Relaxed structures: Ru(0001) on MgWO4(010) (wolframite structure)

The metal film is strained to fit the substrate, and the learned potential PET-MAD placed it. DFT then relaxed the substrate's upper half and the film's two nearest planes, with the rest of the film rigid.

The substrate's slab alone (12 Mg, 48 O and 12 W atoms), relaxed in r2SCAN+rVV10:
72
Lattice="-4.9106 0 0 0.1146 -14.0048 0 0 0 29.4526" pbc="T T F"
O -1.988 -12.786 5.506
O -0.251 -10.532 5.5
O -2.027 -8.118 5.506
O -0.289 -5.864 5.5
O -2.065 -3.45 5.506
O -0.328 -1.196 5.5
Mg -3.555 -13.993 6.029
Mg -3.593 -9.325 6.029
Mg -3.631 -4.656 6.029
W -1.121 -11.654 6.571
W -1.159 -6.986 6.571
W -1.197 -2.318 6.571
O -4.522 -12.694 7.076
O -2.636 -10.632 7.076
O -4.56 -8.025 7.076
O -2.674 -5.964 7.076
O -4.599 -3.357 7.076
O -2.712 -1.295 7.076
O -2.054 -12.688 8.265
O -0.205 -10.649 8.261
O -2.093 -8.019 8.265
O -0.244 -5.981 8.261
O -2.131 -3.351 8.265
O -0.282 -1.312 8.261
W -3.584 -11.673 8.715
W -3.622 -7.005 8.715
W -3.661 -2.337 8.715
Mg -1.151 -9.337 9.537
Mg -1.189 -4.668 9.537
Mg -1.228 0 9.537
O -4.32 -12.871 9.819
O -2.855 -10.47 9.819
O -4.358 -8.203 9.819
O -2.893 -5.802 9.819
O -4.396 -3.535 9.819
O -2.931 -1.134 9.819
O -1.865 -12.871 11.195
O -0.4 -10.47 11.195
O -1.903 -8.203 11.195
O -0.438 -5.802 11.195
O -1.941 -3.535 11.195
O -0.476 -1.133 11.195
Mg -3.607 -9.337 11.476
Mg -3.645 -4.668 11.476
Mg -3.683 0 11.476
W -1.133 -11.669 12.298
W -1.171 -7.001 12.298
W -1.209 -2.333 12.298
O -4.512 -12.692 12.75
O -2.663 -10.652 12.748
O -4.55 -8.023 12.75
O -2.701 -5.984 12.748
O -4.589 -3.355 12.75
O -2.739 -1.316 12.748
O -2.079 -12.705 13.937
O -0.191 -10.645 13.936
O -2.118 -8.037 13.937
O -0.229 -5.976 13.936
O -2.156 -3.369 13.937
O -0.267 -1.308 13.936
W -3.592 -11.679 14.442
W -3.63 -7.011 14.442
W -3.668 -2.343 14.442
Mg -1.157 -9.343 14.98
Mg -1.195 -4.675 14.98
Mg -1.233 -0.006 14.98
O -4.461 -12.803 15.508
O -2.724 -10.55 15.505
O -4.499 -8.135 15.508
O -2.762 -5.882 15.505
O -4.538 -3.467 15.508
O -2.8 -1.213 15.505

The strained film alone (40 Ru atoms), relaxed in r2SCAN+rVV10:
40
Lattice="-4.9106 0 0 0.1146 -14.0048 0 0 0 29.4526" pbc="T T F"
Ru -0.912 -12.837 17.919
Ru -3.379 -11.436 17.919
Ru -0.935 -10.036 17.919
Ru -3.402 -8.635 17.919
Ru -0.958 -7.235 17.919
Ru -3.425 -5.834 17.919
Ru -0.981 -4.434 17.919
Ru -3.448 -3.033 17.919
Ru -1.004 -1.633 17.919
Ru -3.471 -0.233 17.919
Ru -4.195 -12.841 19.904
Ru -1.752 -11.44 19.904
Ru -4.218 -10.04 19.904
Ru -1.774 -8.639 19.904
Ru -4.241 -7.239 19.904
Ru -1.797 -5.838 19.904
Ru -4.264 -4.438 19.904
Ru -1.82 -3.037 19.904
Ru -4.287 -1.637 19.904
Ru -1.843 -0.236 19.904
Ru -0.915 -12.836 21.962
Ru -3.381 -11.435 21.962
Ru -0.938 -10.035 21.962
Ru -3.404 -8.634 21.962
Ru -0.961 -7.234 21.962
Ru -3.427 -5.833 21.962
Ru -0.983 -4.433 21.962
Ru -3.45 -3.032 21.962
Ru -1.006 -1.632 21.962
Ru -3.473 -0.232 21.962
Ru -4.188 -12.836 24.09
Ru -1.744 -11.435 24.09
Ru -4.211 -10.035 24.09
Ru -1.767 -8.634 24.09
Ru -4.234 -7.234 24.09
Ru -1.79 -5.833 24.09
Ru -4.257 -4.433 24.09
Ru -1.813 -3.032 24.09
Ru -4.28 -1.632 24.09
Ru -1.836 -0.232 24.09
